Relaxed point defects in LiCu3TiSe4 (P-43m)

Each is one defect in a periodic cell, named by the atoms that it adds and removes. Nearby atoms may have rearranged, and its site needn't be the most stable one. Unless it was free, the lattice is the bulk crystal's, which may come from another functional.

Li in place of one Se atom (Cu18Li7Se23Ti6, charge -3), relaxed in r2SCAN+rVV10:
54
Lattice="-5.6723 -5.6723 5.6723 -5.6723 5.6723 5.6723 -5.6723 0 -11.3445" pbc="T T T"
Li -4.926 0.191 -8.495
Se -7.124 1.405 -7.169
Se -9.807 -1.689 -6.911
Cu -8.513 2.844 -5.719
Cu -8.257 -3.222 -5.572
Li -11.266 -0.045 -5.609
Li -5.786 0.019 -5.535
Li -10.627 -4.018 -5.243
Se -12.766 -1.599 -4.248
Se -7.142 -1.435 -4.16
Se -9.847 1.517 -4.22
Ti -8.73 -2.989 -3.004
Cu -11.289 -2.976 -2.912
Cu -11.368 2.829 -2.9
Ti -8.555 3.1 -2.863
Cu -5.766 -2.897 -2.796
Cu -8.476 0.034 -2.781
Cu -2.846 -0.029 -2.808
Se -12.756 1.303 -1.632
Se -7.265 -4.323 -1.531
Se -7.154 1.585 -1.484
Se -4.28 -1.461 -1.444
Se -9.879 -1.402 -1.427
Se -10.125 4.075 -1.236
Cu -8.48 -2.823 -0.056
Li -5.81 0.03 -0.086
Li -11.31 0.057 -0.062
Cu -8.555 2.802 0.058
Se -12.664 -1.497 1.265
Se -1.464 -1.388 1.441
Se -9.865 -4.228 1.458
Se -7.09 -1.477 1.496
Cu -14.081 0.441 1.532
Se -9.904 1.379 1.523
Se -4.321 1.364 1.508
Se -7.145 4.2 1.472
Cu -11.32 -2.8 2.801
Ti -8.488 -2.869 2.867
Cu -5.653 -2.87 2.919
Cu -2.924 -0.075 2.914
Cu -8.49 -0.04 2.91
Ti -8.545 2.809 2.864
Cu -5.718 2.838 2.888
Ti -2.918 2.82 2.852
Se -7.108 -4.3 4.275
Se -9.886 -1.493 4.28
Se -7.13 1.442 4.293
Li -11.462 0.032 5.589
Cu -8.561 -2.956 5.701
Cu -8.522 2.892 5.671
Se -9.936 1.455 7.067
Cu -8.567 -0.075 8.37
Ti -8.478 2.796 8.462
Se -9.936 -1.418 9.895

Li in place of one Se atom (Cu18Li7Se23Ti6, charge +2, atomic moments summing to 0.7 μB), relaxed in r2SCAN+rVV10:
54
Lattice="-5.6723 -5.6723 5.6723 -5.6723 5.6723 5.6723 -5.6723 0 -11.3445" pbc="T T T"
Li -5.453 0.27 -8.868
Se -9.869 -1.443 -7.135
Se -7.096 1.446 -7.093
Cu -8.189 -2.532 -5.881
Cu -8.523 2.882 -5.666
Li -5.632 0.031 -5.549
Se -12.756 -1.454 -4.214
Se -7.105 -1.43 -4.157
Se -9.885 1.459 -4.247
Cu -14.153 0 -2.85
Cu -11.331 2.849 -2.881
Ti -8.505 2.834 -2.86
Ti -8.482 -2.809 -2.753
Cu -8.514 0.043 -2.835
Cu -2.819 0.043 -2.827
Cu -11.502 -2.516 -2.504
Se -15.532 -1.421 -1.452
Se -4.203 -1.432 -1.459
Se -12.759 1.472 -1.475
Se -7.122 1.481 -1.454
Se -9.908 4.26 -1.452
Se -7.056 -4.145 -1.375
Se -9.815 -1.386 -1.364
Li -5.674 0.012 -0.014
Li -11.356 0.052 0.029
Cu -8.485 2.846 0.001
Cu -8.468 -2.801 0.074
Se -9.875 1.466 1.439
Se -4.214 1.454 1.443
Se -9.873 -4.171 1.487
Se -12.78 -1.422 1.459
Se -7.073 -1.423 1.486
Se -7.108 4.246 1.456
Cu -5.647 -2.852 2.834
Cu -8.499 0.019 2.835
Cu -2.828 0.006 2.816
Cu -11.305 2.831 2.828
Ti -8.5 2.848 2.818
Cu -5.647 2.838 2.82
Ti -2.84 2.832 2.815
Cu -11.327 -2.793 2.874
Ti -8.465 -2.805 2.871
Cu -13.882 -0.133 3.127
Se -7.105 1.477 4.215
Se -7.065 -4.195 4.265
Se -9.857 -1.427 4.251
Li -6.678 4.662 4.59
Li -5.665 0.003 5.65
Cu -8.534 2.816 5.644
Cu -8.492 -2.843 5.681
Li -11.299 -0.019 5.694
Se -9.873 1.448 7.117
Se -7.1 4.249 7.082
Ti -8.504 2.83 8.48

Li in place of one Se atom (Cu18Li7Se23Ti6, charge -2, atomic moments summing to 0.8 μB), relaxed in r2SCAN+rVV10:
54
Lattice="-5.6723 -5.6723 5.6723 -5.6723 5.6723 5.6723 -5.6723 0 -11.3445" pbc="T T T"
Li -4.91 0.211 -8.565
Cu -8.559 -0.071 -8.428
Se -7.114 1.412 -7.143
Se -9.818 -1.661 -6.944
Cu -8.534 2.828 -5.696
Cu -8.253 -3.144 -5.6
Li -11.324 -0.058 -5.65
Li -5.723 0.005 -5.569
Li -10.656 -3.898 -5.303
Se -12.766 -1.596 -4.23
Se -7.138 -1.404 -4.188
Se -9.876 1.444 -4.24
Ti -8.728 -2.871 -2.976
Cu -11.279 -2.974 -2.886
Cu -11.355 2.825 -2.917
Cu -5.782 -2.899 -2.825
Cu -8.498 0.01 -2.775
Cu -2.873 -0.035 -2.826
Ti -8.545 2.928 -2.839
Se -7.33 -4.307 -1.579
Se -12.742 1.323 -1.622
Se -4.286 -1.484 -1.454
Se -9.909 -1.373 -1.389
Se -7.12 1.496 -1.447
Se -10.063 4.082 -1.294
Cu -8.494 -2.807 -0.049
Li -11.357 0.037 -0.013
Li -5.741 -0.012 -0.022
Cu -8.542 2.764 0.051
Se -12.747 -1.486 1.342
Se -1.467 -1.405 1.442
Se -9.878 -4.205 1.459
Se -7.094 -1.493 1.504
Cu -13.942 0.597 1.521
Se -9.912 1.385 1.519
Se -4.297 1.373 1.519
Se -7.156 4.193 1.459
Cu -11.333 -2.817 2.837
Ti -8.491 -2.872 2.876
Cu -5.655 -2.9 2.917
Cu -8.497 -0.041 2.901
Ti -8.546 2.806 2.856
Cu -5.71 2.846 2.878
Ti -2.899 2.809 2.872
Se -4.26 4.24 4.235
Se -7.125 -4.315 4.269
Se -9.888 -1.496 4.284
Se -7.136 1.447 4.274
Li -11.486 0.051 5.565
Cu -8.547 -2.957 5.706
Cu -8.533 2.871 5.676
Se -9.93 1.433 7.079
Cu -8.556 -0.079 8.41
Ti -8.479 2.779 8.472

Cu in place of one Se atom (Cu19Li6Se23Ti6, charge -1), loosely relaxed in r2SCAN+rVV10:
54
Lattice="-5.6723 -5.6723 5.6723 -5.6723 5.6723 5.6723 -5.6723 0 -11.3445" pbc="T T T"
Se -7.249 1.37 -7.067
Se -9.858 -1.699 -6.953
Cu -8.616 2.837 -5.686
Cu -8.349 -3.149 -5.595
Li -5.699 0.005 -5.644
Li -10.676 -4.345 -5.115
Se -12.726 -1.647 -4.186
Se -7.145 -1.377 -4.235
Se -9.928 1.433 -4.237
Ti -8.683 -2.839 -2.966
Cu -11.384 2.852 -2.95
Cu -5.776 -2.845 -2.878
Ti -8.555 2.858 -2.869
Cu -8.53 -0.001 -2.807
Cu -2.887 -0.033 -2.823
Cu -5.674 2.831 -2.814
Cu -11.331 -3.057 -2.743
Cu -10.055 -5.043 -2.57
Se -7.286 -4.25 -1.587
Se -12.74 1.358 -1.595
Se -4.294 -1.489 -1.463
Se -7.172 1.49 -1.454
Se -10.004 4.176 -1.467
Se -9.939 -1.382 -1.416
Cu -8.534 -2.808 -0.045
Li -11.387 0.006 -0.014
Li -5.74 -0.019 -0.018
Cu -8.556 2.846 0.002
Se -12.787 -1.532 1.372
Se -1.521 -1.414 1.423
Se -7.166 4.215 1.446
Se -9.897 -4.217 1.455
Se -7.101 -1.512 1.488
Cu -13.817 0.619 1.544
Se -9.929 1.431 1.452
Se -4.306 1.385 1.499
Cu -8.521 -0.035 2.838
Ti -8.556 2.816 2.836
Ti -8.493 -2.883 2.869
Cu -5.671 -2.945 2.9
Cu -2.946 -0.1 2.911
Cu -5.72 2.849 2.855
Ti -2.908 2.78 2.88
Se -7.158 1.441 4.237
Se -4.276 4.25 4.214
Se -7.139 -4.326 4.265
Se -9.884 -1.493 4.263
Li -11.457 0.052 5.567
Cu -8.528 -2.949 5.706
Li -5.702 -0.086 5.655
Cu -8.556 2.843 5.666
Se -9.918 1.39 7.089
Cu -8.506 -0.095 8.435
Ti -8.5 2.771 8.469

Cu in place of one Se atom (Cu19Li6Se23Ti6, charge -3), relaxed in r2SCAN+rVV10:
54
Lattice="-5.6723 -5.6723 5.6723 -5.6723 5.6723 5.6723 -5.6723 0 -11.3445" pbc="T T T"
Se -7.32 1.344 -7.081
Se -9.886 -1.698 -6.953
Cu -8.577 2.905 -5.712
Cu -8.449 -3.233 -5.596
Li -11.268 -0.017 -5.554
Li -5.843 0.068 -5.522
Li -10.701 -4.587 -5.025
Se -12.665 -1.702 -4.176
Se -7.213 -1.479 -4.189
Se -9.883 1.619 -4.182
Ti -8.708 -3.138 -3.002
Cu -11.417 2.899 -2.881
Ti -8.602 3.324 -2.901
Cu -5.777 -2.86 -2.818
Cu -8.513 0.042 -2.82
Cu -2.87 -0.009 -2.797
Cu -11.299 -3.252 -2.744
Cu -9.994 -5.359 -2.638
Se -12.785 1.347 -1.603
Se -7.173 -4.289 -1.454
Se -9.881 -1.476 -1.509
Se -4.3 -1.449 -1.451
Se -7.228 1.667 -1.531
Se -10.223 4.123 -1.187
Li -11.229 0.054 -0.153
Li -5.879 0.102 -0.15
Cu -8.486 -2.812 -0.05
Cu -8.583 2.854 0.042
Se -12.554 -1.548 1.164
Se -1.528 -1.359 1.436
Cu -13.984 0.332 1.37
Se -9.874 -4.212 1.471
Se -7.089 -1.471 1.471
Se -9.909 1.406 1.506
Se -4.343 1.405 1.461
Se -7.175 4.227 1.472
Cu -11.311 -2.779 2.835
Ti -8.476 -2.862 2.863
Cu -5.665 -2.911 2.86
Cu -3.036 -0.091 2.897
Cu -8.469 -0.017 2.881
Ti -8.556 2.829 2.861
Ti -2.93 2.795 2.862
Cu -5.724 2.868 2.86
Se -7.101 -4.303 4.259
Se -9.842 -1.474 4.281
Se -7.127 1.469 4.278
Li -11.425 -0.022 5.61
Cu -8.501 -2.938 5.706
Cu -8.539 2.904 5.666
Se -9.908 1.417 7.052
Cu -8.484 -0.092 8.354
Ti -8.505 2.802 8.456
Se -9.944 -1.372 9.848

Cu in place of one Se atom (Cu19Li6Se23Ti6, charge -2, atomic moments summing to 0.8 μB), relaxed in r2SCAN+rVV10:
54
Lattice="-5.6723 -5.6723 5.6723 -5.6723 5.6723 5.6723 -5.6723 0 -11.3445" pbc="T T T"
Se -7.269 1.357 -7.078
Se -9.864 -1.694 -6.959
Cu -8.604 2.846 -5.699
Cu -8.386 -3.177 -5.599
Li -11.337 -0.069 -5.649
Li -5.748 0.037 -5.606
Li -10.677 -4.41 -5.028
Se -12.699 -1.667 -4.184
Se -7.16 -1.402 -4.224
Se -9.911 1.481 -4.22
Ti -8.699 -2.922 -2.988
Cu -5.78 -2.851 -2.861
Cu -11.401 2.848 -2.929
Ti -8.567 3.003 -2.873
Cu -8.512 0.017 -2.806
Cu -2.869 -0.024 -2.811
Cu -11.319 -3.112 -2.737
Cu -10.022 -5.131 -2.551
Se -12.768 1.345 -1.605
Se -7.245 -4.268 -1.547
Se -4.293 -1.47 -1.461
Se -7.18 1.546 -1.474
Se -9.914 -1.4 -1.437
Se -10.109 4.15 -1.352
Cu -8.51 -2.813 -0.054
Li -11.345 0.036 -0.057
Li -5.785 0.015 -0.062
Cu -8.573 2.849 0.017
Se -12.699 -1.535 1.281
Se -1.519 -1.404 1.425
Se -9.879 -4.217 1.458
Se -7.098 -1.493 1.483
Cu -13.885 0.524 1.49
Se -9.922 1.421 1.472
Se -4.319 1.389 1.483
Se -7.165 4.217 1.453
Cu -11.332 -2.825 2.835
Ti -8.555 2.82 2.843
Ti -8.486 -2.875 2.867
Cu -5.669 -2.925 2.883
Cu -2.972 -0.099 2.898
Cu -8.507 -0.029 2.855
Ti -2.916 2.783 2.872
Cu -5.722 2.852 2.857
Se -7.12 -4.313 4.266
Se -9.874 -1.488 4.267
Se -7.148 1.448 4.252
Li -11.459 0.03 5.57
Cu -8.523 -2.942 5.705
Cu -8.553 2.865 5.664
Se -9.921 1.4 7.07
Cu -8.511 -0.097 8.397
Ti -8.505 2.778 8.459
Se -9.95 -1.411 9.872

Ti in place of one Se atom (Cu18Li6Se23Ti7, charge +2, atomic moments summing to 1.6 μB), loosely relaxed in r2SCAN+rVV10:
54
Lattice="-5.6723 -5.6723 5.6723 -5.6723 5.6723 5.6723 -5.6723 0 -11.3445" pbc="T T T"
Se -7.166 -1.337 -9.766
Ti -8.559 -2.762 -8.423
Cu -8.572 0.079 -8.336
Se -7.145 1.53 -7.05
Se -9.959 -1.424 -7.027
Li -11.411 0.049 -5.579
Li -5.701 0.112 -5.617
Cu -8.536 2.888 -5.603
Cu -8.651 -2.776 -5.53
Se -7.121 -1.386 -4.174
Cu -10.32 -4.031 -4.06
Se -12.779 -1.425 -4.136
Se -9.923 1.509 -4.146
Ti -14.12 -2.785 -2.778
Ti -8.477 -2.83 -2.835
Cu -5.686 -2.785 -2.769
Cu -8.554 0.015 -2.772
Cu -14.149 0.059 -2.787
Ti -8.549 2.885 -2.763
Cu -11.331 2.974 -2.833
Cu -2.883 0.105 -2.749
Cu -5.651 2.845 -2.69
Se -9.979 -1.559 -1.575
Se -7.141 -4.175 -1.386
Se -15.609 -1.354 -1.367
Se -4.244 -1.385 -1.369
Se -7.174 1.504 -1.399
Se -9.91 4.3 -1.39
Se -12.769 1.519 -1.344
Cu -8.564 -2.747 0.016
Li -11.045 -0.069 0.019
Li -5.68 0.093 0.089
Cu -8.509 2.917 0.067
Ti -14.372 0.248 0.238
Se -9.916 -4.135 1.511
Se -12.793 -1.362 1.513
Se -7.143 -1.388 1.477
Se -9.906 1.543 1.507
Se -4.216 1.53 1.54
Se -7.148 4.321 1.531
Cu -5.73 2.847 2.828
Ti -8.519 -2.75 2.887
Cu -5.709 -2.781 2.873
Cu -14.339 0.143 2.884
Cu -8.515 0.076 2.868
Ti -8.537 2.914 2.901
Se -7.127 -4.114 4.323
Se -9.908 -1.362 4.272
Se -7.141 1.538 4.295
Li -6.79 4.759 4.75
Cu -8.538 -2.717 5.747
Li -11.345 0.072 5.732
Cu -8.526 2.908 5.767
Se -9.89 1.513 7.201

Ti in place of one Se atom (Cu18Li6Se23Ti7, charge +4), loosely relaxed in r2SCAN+rVV10:
54
Lattice="-5.6723 -5.6723 5.6723 -5.6723 5.6723 5.6723 -5.6723 0 -11.3445" pbc="T T T"
Se -7.149 -1.483 -9.808
Cu -8.443 -0.026 -8.461
Ti -8.419 2.726 -8.425
Se -7.12 1.348 -6.976
Se -9.834 -1.639 -6.814
Li -11.308 0.194 -5.626
Cu -8.43 2.882 -5.613
Li -5.534 -0.066 -5.501
Ti -11.042 -3.276 -5.365
Cu -8.389 -3.315 -5.405
Se -7.124 -1.478 -4.198
Se -9.859 1.521 -4.173
Se -12.469 -1.641 -4.137
Ti -8.438 -2.82 -2.764
Cu -2.929 -0.004 -2.848
Cu -8.486 0.054 -2.789
Cu -11.285 2.918 -2.774
Ti -8.504 2.989 -2.846
Cu -11.068 -3.339 -2.702
Cu -14.105 -0.032 -2.745
Ti -14.098 2.732 -2.748
Se -9.89 4.519 -1.637
Se -7.111 -4.236 -1.48
Se -15.461 -1.485 -1.455
Se -7.139 1.618 -1.455
Se -9.833 -1.504 -1.4
Se -4.226 -1.457 -1.419
Se -12.644 1.378 -1.435
Li -5.747 0.057 -0.046
Cu -8.523 3.018 -0.019
Cu -8.365 -2.843 0.058
Li -11.2 -0.069 0.084
Se -9.802 1.492 1.426
Se -9.868 -4.085 1.533
Se -12.903 -1.218 1.456
Se -4.147 1.415 1.498
Se -7.097 4.305 1.491
Se -6.974 -1.492 1.566
Cu -14.954 0.55 2.124
Cu -11.311 2.796 2.824
Ti -8.486 2.867 2.84
Cu -5.603 2.857 2.785
Ti -8.435 -2.798 2.906
Cu -11.334 -2.629 2.878
Cu -8.419 0.021 2.852
Cu -5.589 -2.903 3.002
Se -7.075 1.525 4.247
Se -9.751 -1.428 4.327
Se -7.009 -4.327 4.37
Li -6.64 4.437 4.704
Li -11.333 0.05 5.634
Cu -8.557 2.821 5.735
Cu -8.362 -2.858 5.759
Se -9.828 1.388 7.22

Ti in place of one Se atom (Cu18Li6Se23Ti7, charge -2, atomic moments summing to 1.6 μB), loosely relaxed in r2SCAN+rVV10:
54
Lattice="-5.6723 -5.6723 5.6723 -5.6723 5.6723 5.6723 -5.6723 0 -11.3445" pbc="T T T"
Ti -5.527 0.441 -8.582
Cu -8.439 -0.004 -8.528
Se -7.213 1.224 -6.822
Li -11.177 0.049 -5.7
Cu -8.539 2.817 -5.559
Cu -9.067 -2.697 -5.529
Li -5.733 -0.186 -5.342
Se -12.651 4.306 -4.266
Cu -11.197 -3.041 -4.175
Se -7.332 -1.563 -4.157
Se -9.962 1.47 -4.084
Ti -8.932 -3.09 -2.937
Ti -13.773 -2.884 -2.881
Cu -5.767 -2.847 -2.8
Cu -14.145 0.038 -2.795
Cu -2.806 -0.004 -2.807
Cu -5.673 2.803 -2.767
Cu -8.612 -0.103 -2.71
Ti -8.515 2.802 -2.743
Cu -11.392 2.904 -2.7
Se -7.211 -4.243 -1.451
Se -15.411 -1.51 -1.465
Se -10.078 -1.533 -1.428
Se -4.228 -1.463 -1.445
Se -7.13 1.38 -1.393
Se -12.977 1.575 -1.284
Se -9.903 4.255 -1.35
Cu -8.587 -2.821 -0.055
Li -15.869 0.651 -0.079
Li -11.42 -0.004 -0.042
Li -5.571 0.038 0.097
Cu -8.459 2.774 0.073
Se -7.171 -1.453 1.372
Se -4.046 1.524 1.439
Se -9.901 -4.237 1.491
Se -12.817 -1.467 1.542
Se -9.929 1.459 1.49
Se -7.073 4.216 1.467
Cu -5.691 -2.867 2.685
Cu -14.331 0.035 2.718
Ti -8.479 -2.851 2.828
Ti -2.84 -2.787 2.776
Cu -8.489 0.008 2.828
Ti -8.492 2.844 2.838
Cu -5.552 2.847 2.82
Se -4.332 -1.376 4.032
Se -7.033 -4.23 4.19
Se -9.858 -1.461 4.229
Se -7.059 1.473 4.189
Cu -8.363 -2.774 5.634
Li -11.395 0.045 5.579
Cu -8.464 2.839 5.636
Se -7.112 -1.213 6.969
Se -9.85 1.426 7.062

Ti in place of one Se atom (Cu18Li6Se23Ti7, charge -4, atomic moments summing to 3.2 μB), loosely relaxed in r2SCAN+rVV10:
54
Lattice="-5.6723 -5.6723 5.6723 -5.6723 5.6723 5.6723 -5.6723 0 -11.3445" pbc="T T T"
Se -7.023 -1.383 -9.878
Ti -5.336 0.32 -8.467
Cu -8.455 -0.049 -8.405
Se -9.913 -1.555 -7.092
Se -7.176 1.156 -6.755
Li -11.022 0.238 -5.686
Cu -8.466 2.912 -5.602
Cu -8.908 -3.274 -5.49
Li -5.861 -0.121 -5.123
Cu -11.126 -3.197 -4.206
Se -7.379 -1.695 -4.137
Se -9.811 1.616 -4.034
Ti -8.908 -3.21 -2.854
Ti -13.486 -2.911 -2.857
Cu -8.607 -0.139 -2.76
Cu -2.865 0.015 -2.803
Ti -8.592 3.478 -2.791
Cu -5.825 -2.885 -2.711
Cu -11.382 2.884 -2.687
Se -15.408 -1.548 -1.587
Se -7.263 1.543 -1.509
Se -7.257 -4.314 -1.378
Se -10.033 -1.567 -1.434
Se -4.29 -1.42 -1.402
Se -12.902 1.423 -1.409
Se -10.207 4.207 -1.034
Li -11.217 0.103 -0.142
Li -16.416 0.28 -0.124
Cu -8.528 -2.783 -0.008
Li -5.691 0.308 0.021
Cu -8.526 2.814 0.075
Se -12.566 -1.366 1.294
Se -7.119 -1.401 1.438
Se -9.91 -4.173 1.523
Se -4.041 1.496 1.525
Se -7.134 4.231 1.488
Cu -14.424 0.217 1.592
Se -9.933 1.449 1.557
Cu -5.664 -2.848 2.764
Cu -5.642 2.818 2.786
Cu -11.373 -2.78 2.908
Ti -8.477 -2.81 2.863
Cu -8.492 0.024 2.903
Ti -8.538 2.875 2.878
Se -7.062 -4.25 4.2
Se -7.091 1.506 4.241
Se -9.85 -1.455 4.296
Li -11.407 0.021 5.629
Cu -8.371 -2.82 5.694
Cu -8.502 2.889 5.671
Se -6.969 -1.226 6.858
Se -9.875 1.435 7.062
Cu -8.437 -0.047 8.413
Ti -8.49 2.83 8.468

Ti in place of one Se atom (Cu18Li6Se23Ti7, charge +3, atomic moments summing to 0.8 μB), loosely relaxed in r2SCAN+rVV10:
54
Lattice="-5.6723 -5.6723 5.6723 -5.6723 5.6723 5.6723 -5.6723 0 -11.3445" pbc="T T T"
Se -7.168 -1.343 -9.751
Ti -8.563 -2.77 -8.413
Cu -8.57 0.082 -8.333
Se -9.963 -1.421 -7.033
Se -7.148 1.533 -7.044
Li -11.418 0.052 -5.585
Li -5.7 0.112 -5.605
Cu -8.533 2.899 -5.603
Cu -8.674 -2.788 -5.54
Se -7.132 -1.399 -4.181
Cu -10.329 -4.043 -4.075
Se -12.781 -1.42 -4.13
Se -9.929 1.515 -4.144
Ti -14.117 -2.783 -2.775
Ti -8.467 -2.836 -2.843
Cu -5.684 -2.787 -2.766
Cu -8.558 0.01 -2.784
Cu -14.141 0.059 -2.77
Ti -8.554 2.887 -2.768
Cu -11.334 2.974 -2.823
Cu -2.894 0.113 -2.743
Cu -5.65 2.858 -2.688
Se -9.988 -1.587 -1.61
Se -7.158 -4.182 -1.401
Se -4.249 -1.387 -1.361
Se -7.174 1.508 -1.42
Se -9.912 4.287 -1.378
Se -15.601 -1.314 -1.327
Se -12.768 1.488 -1.301
Cu -8.571 -2.75 0.009
Li -10.944 -0.086 0.024
Li -5.679 0.101 0.089
Cu -8.489 2.912 0.068
Ti -14.352 0.217 0.21
Se -9.924 -4.127 1.513
Se -7.14 -1.393 1.464
Se -12.8 -1.321 1.483
Se -4.209 1.539 1.546
Se -9.897 1.551 1.509
Se -7.145 4.331 1.539
Cu -5.737 2.842 2.818
Cu -5.712 -2.782 2.869
Ti -8.515 -2.746 2.884
Cu -14.371 0.131 2.878
Cu -8.502 0.079 2.861
Ti -8.535 2.922 2.907
Se -7.125 -4.109 4.331
Se -9.904 -1.35 4.266
Se -7.135 1.544 4.296
Li -6.832 4.758 4.751
Cu -8.538 -2.709 5.749
Li -11.346 0.075 5.729
Cu -8.53 2.901 5.774
Se -9.884 1.509 7.211

Ti in place of one Se atom (Cu18Li6Se23Ti7, charge +1, atomic moments summing to 0.9 μB), loosely relaxed in r2SCAN+rVV10:
54
Lattice="-5.6723 -5.6723 5.6723 -5.6723 5.6723 5.6723 -5.6723 0 -11.3445" pbc="T T T"
Se -7.137 -1.335 -9.77
Ti -8.555 -2.74 -8.424
Cu -8.559 0.098 -8.369
Se -7.155 1.541 -7.048
Li -11.39 0.043 -5.565
Li -5.705 0.099 -5.635
Cu -8.535 2.894 -5.589
Cu -8.739 -2.773 -5.524
Se -7.1 -1.388 -4.199
Cu -10.332 -4.056 -4.067
Se -12.79 -1.398 -4.126
Se -9.915 1.501 -4.134
Ti -8.495 -2.898 -2.903
Ti -14.127 -2.764 -2.767
Cu -5.701 -2.779 -2.759
Cu -8.529 -0.016 -2.785
Cu -14.156 0.078 -2.77
Cu -2.878 0.106 -2.75
Cu -11.328 2.958 -2.807
Cu -5.65 2.849 -2.697
Ti -8.54 2.876 -2.749
Se -9.966 -1.583 -1.601
Se -7.126 -4.201 -1.383
Se -4.24 -1.383 -1.37
Se -7.153 1.484 -1.401
Se -15.604 -1.336 -1.342
Se -12.787 1.542 -1.332
Se -9.901 4.252 -1.347
Cu -8.553 -2.763 -0.014
Li -11.053 -0.088 -0.014
Li -5.672 0.093 0.093
Cu -8.497 2.871 0.078
Ti -14.374 0.297 0.294
Se -9.912 -4.138 1.503
Se -12.8 -1.356 1.533
Se -7.152 -1.383 1.463
Se -9.911 1.524 1.522
Se -4.217 1.553 1.532
Se -7.147 4.313 1.531
Cu -5.724 2.862 2.845
Cu -5.707 -2.759 2.864
Ti -8.52 -2.749 2.877
Cu -14.418 0.141 2.894
Cu -8.507 0.074 2.875
Ti -8.538 2.907 2.903
Se -7.12 -4.105 4.317
Se -9.904 -1.362 4.274
Se -4.286 -1.377 4.278
Se -7.132 1.536 4.302
Li -6.777 4.771 4.756
Cu -8.525 -2.703 5.747
Li -11.349 0.082 5.726
Cu -8.517 2.915 5.767
Se -9.893 1.525 7.2

Ti in place of one Se atom (Cu18Li6Se23Ti7, charge -1, atomic moments summing to 2.3 μB), loosely relaxed in r2SCAN+rVV10:
54
Lattice="-5.6723 -5.6723 5.6723 -5.6723 5.6723 5.6723 -5.6723 0 -11.3445" pbc="T T T"
Ti -5.436 0.494 -8.648
Cu -8.429 0.018 -8.514
Se -9.832 4.175 -7.126
Se -7.165 1.333 -6.917
Li -11.271 0.05 -5.686
Cu -8.9 -2.699 -5.576
Cu -8.573 2.823 -5.584
Li -5.737 -0.142 -5.401
Cu -11.03 -2.919 -4.261
Se -7.29 -1.543 -4.15
Se -4.218 1.416 -4.179
Se -12.681 4.303 -4.245
Se -9.962 1.447 -4.114
Ti -8.809 -3.092 -2.891
Ti -13.973 -2.852 -2.857
Cu -5.763 -2.861 -2.79
Cu -14.176 0.047 -2.767
Cu -2.808 -0.012 -2.79
Ti -8.52 2.794 -2.775
Cu -5.68 2.779 -2.785
Cu -8.632 -0.111 -2.717
Cu -11.382 2.9 -2.731
Se -7.158 -4.27 -1.423
Se -10.045 -1.585 -1.436
Se -4.239 -1.464 -1.439
Se -7.163 1.387 -1.408
Se -9.895 4.264 -1.395
Se -12.945 1.563 -1.291
Li -15.821 0.697 -0.13
Cu -8.549 -2.849 -0.037
Li -11.376 -0.036 -0.048
Li -5.631 0.01 0.06
Cu -8.479 2.787 0.064
Se -7.168 -1.462 1.407
Se -4.12 1.485 1.446
Se -12.812 -1.494 1.507
Se -9.939 1.455 1.481
Se -7.098 4.209 1.471
Cu -14.267 0.026 2.692
Ti -8.488 -2.862 2.842
Cu -5.689 -2.848 2.757
Ti -2.84 -2.773 2.817
Cu -8.519 -0.005 2.832
Ti -8.519 2.837 2.842
Cu -5.609 2.82 2.823
Se -4.304 -1.363 4.094
Se -7.051 -4.234 4.225
Se -9.886 -1.478 4.227
Se -7.104 1.461 4.206
Li -11.356 0.018 5.638
Cu -8.425 -2.804 5.65
Cu -8.473 2.86 5.657
Se -7.145 -1.288 7.033
Se -9.849 1.463 7.101

Ti in place of one Se atom (Cu18Li6Se23Ti7, charge -3, atomic moments summing to 2.3 μB), relaxed in r2SCAN+rVV10:
54
Lattice="-5.6723 -5.6723 5.6723 -5.6723 5.6723 5.6723 -5.6723 0 -11.3445" pbc="T T T"
Se -7.015 -1.383 -9.857
Ti -5.286 0.357 -8.498
Cu -8.476 -0.075 -8.409
Se -9.929 -1.567 -7.059
Se -7.18 1.203 -6.841
Li -11.104 0.14 -5.678
Cu -8.451 2.855 -5.619
Cu -8.944 -3.276 -5.438
Li -5.846 -0.102 -5.205
Cu -11.196 -3.144 -4.095
Se -7.381 -1.632 -4.144
Se -9.894 1.62 -4.092
Ti -13.728 -2.941 -2.9
Cu -14.11 -0.021 -2.9
Ti -8.875 -3.153 -2.833
Cu -8.575 -0.029 -2.75
Cu -2.843 0.011 -2.819
Ti -14.165 2.826 -2.836
Ti -8.609 3.278 -2.837
Cu -5.816 -2.852 -2.733
Cu -11.403 2.878 -2.66
Se -15.385 -1.529 -1.543
Se -7.223 1.595 -1.47
Se -7.231 -4.294 -1.389
Se -10.003 -1.491 -1.431
Se -4.248 -1.433 -1.422
Se -12.907 1.424 -1.347
Se -10.147 4.208 -1.101
Li -11.238 0.093 -0.083
Li -16.44 0.334 -0.088
Cu -8.516 -2.765 -0.023
Li -5.706 0.199 -0.027
Cu -8.525 2.858 0.091
Se -12.608 -1.43 1.318
Se -7.111 -1.407 1.436
Se -9.892 -4.186 1.496
Se -4.046 1.434 1.466
Se -7.077 4.227 1.496
Se -9.914 1.475 1.562
Cu -14.398 0.181 1.679
Ti -8.473 -2.818 2.839
Cu -5.661 -2.845 2.771
Cu -5.549 2.818 2.8
Cu -11.351 -2.793 2.876
Cu -8.466 0.032 2.888
Ti -8.494 2.87 2.877
Se -7.065 -4.245 4.191
Se -7.051 1.509 4.236
Se -9.852 -1.444 4.256
Li -11.387 0.041 5.624
Cu -8.41 -2.82 5.654
Cu -8.464 2.894 5.68
Se -7.063 -1.27 6.913
Se -9.86 1.451 7.069
